Relaxed structures from a DFT study of gaseous RuCl2(CO)4; name: tetracarbonyldichlororuthenium

They can include metastable forms and fragments. An ion may have rearranged or come apart. Learned potentials proposed many of the starting structures.

The neutral form of RuCl2(CO)4 (4 C, 2 Cl, 4 O and 1 Ru atoms, singlet), relaxed in ωB97X-D3(BJ):
11
pbc="F F F"
Ru -0.138 -0.06 -0.093
Cl -2.095 0.943 -1.004
Cl -0.774 -2.195 -0.931
C 0.302 1.694 0.547
O 0.541 2.736 0.913
C 1.41 -0.947 0.609
O 2.313 -1.493 1.012
C 0.659 0.234 -1.882
O 1.048 0.373 -2.926
C -1.281 -0.504 1.462
O -1.983 -0.78 2.294

The cation of RuCl2(CO)4 (4 C, 2 Cl, 4 O and 1 Ru atoms, charge +1, doublet), relaxed in ωB97X-D3(BJ):
11
pbc="F F F"
Ru -0.169 -0.05 -0.107
Cl -2.211 0.673 -1.109
Cl -1.418 -1.762 -1.204
C 0.493 1.603 0.639
O 0.856 2.579 1.059
C 1.353 -1.047 0.538
O 2.228 -1.651 0.9
C 0.729 0.307 -1.865
O 1.198 0.494 -2.862
C -1.221 -0.456 1.554
O -1.837 -0.692 2.457

The anion of RuCl2(CO)4 (4 C, 2 Cl, 4 O and 1 Ru atoms, charge -1, doublet), relaxed in ωB97X-D3(BJ):
11
pbc="F F F"
Ru -0.183 -0.105 0.234
Cl -1.858 0.688 -1.322
Cl 0.121 -2.135 -1.048
C -0.138 1.644 0.886
O -0.132 2.713 1.3
C 1.406 -0.56 1.102
O 2.367 -0.856 1.653
C 1.055 0.438 -3.012
O 0.621 0.045 -3.976
C -1.354 -0.79 1.614
O -1.906 -1.083 2.571
